Relaxed crystal structures

Co2SbAs (P-6m2), relaxed in r2SCAN:
{"group": "P-6m2", "cell": {"a": 3.692, "c": 5.089}, "sites": [["Co", "2g", 0, 0, 0.2635], ["Sb", "1c", "1/3", "2/3", 0], ["As", "1f", "2/3", "1/3", 0.5]]}

UNpCo2 (P213), relaxed in r2SCAN:
{"group": "P2_13", "cell": {"a": 6.259}, "sites": [["U", "4a", 0.0412, 0.0412, 0.0412], ["Np", "4a", 0.5367, 0.5367, 0.5367], ["Co", "4a", 0.3034, 0.3034, 0.3034], ["Co", "4a", 0.7978, 0.7978, 0.7978]]}

PaUCo2 (P213), relaxed in r2SCAN:
{"group": "P2_13", "cell": {"a": 6.355}, "sites": [["U", "4a", 0.0252, 0.0252, 0.0252], ["Pa", "4a", 0.5379, 0.5379, 0.5379], ["Co", "4a", 0.2907, 0.2907, 0.2907], ["Co", "4a", 0.8019, 0.8019, 0.8019]]}

PaUCo2 (P2221), relaxed in r2SCAN:
{"group": "P222_1", "cell": {"a": 6.351, "b": 6.35, "c": 6.35}, "sites": [["U", "4e", 0.7851, 0.0189, 0.786], ["Pa", "4e", 0.2785, 0.5448, 0.2772], ["Co", "4e", 0.0417, 0.2882, 0.0452], ["Co", "4e", 0.55, 0.8027, 0.5481]]}

PaNpCo2 (P2221), relaxed in r2SCAN:
{"group": "P222_1", "cell": {"a": 6.426, "b": 6.426, "c": 6.377}, "sites": [["Np", "4e", 0.7858, 0.0219, 0.7888], ["Pa", "4e", 0.2778, 0.5355, 0.2761], ["Co", "4e", 0.0434, 0.2949, 0.0432], ["Co", "4e", 0.5548, 0.8024, 0.5477]]}

UMoCo2 (P2221), relaxed in r2SCAN:
{"group": "P222_1", "cell": {"a": 6.116, "b": 5.979, "c": 6.14}, "sites": [["U", "4e", 0.7819, 0.0321, 0.7844], ["Mo", "4e", 0.2787, 0.5289, 0.2745], ["Co", "4e", 0.0369, 0.2952, 0.0369], ["Co", "4e", 0.5469, 0.7836, 0.5435]]}

PaUCo2 (Pmma), relaxed in r2SCAN:
{"group": "Pmma", "cell": {"a": 3.816, "b": 3.64, "c": 10.366}, "sites": [["U", "2e", 0.25, 0, 0.1292], ["Pa", "2f", 0.25, 0.5, 0.6386], ["Co", "2e", 0.25, 0, 0.4037], ["Co", "2f", 0.25, 0.5, 0.9065]]}

PaUCo2 (C2), relaxed in r2SCAN:
{"group": "I2", "cell": {"a": 6.348, "b": 6.349, "c": 6.363, "beta": 89.13}, "sites": [["U", "4c", 0.7875, 0.032, 0.0111], ["Pa", "4c", 0.2239, 0.9684, 0.553], ["Co", "4c", 0.0464, 0.3028, 0.2988], ["Co", "4c", 0.9536, 0.7102, 0.7928]]}
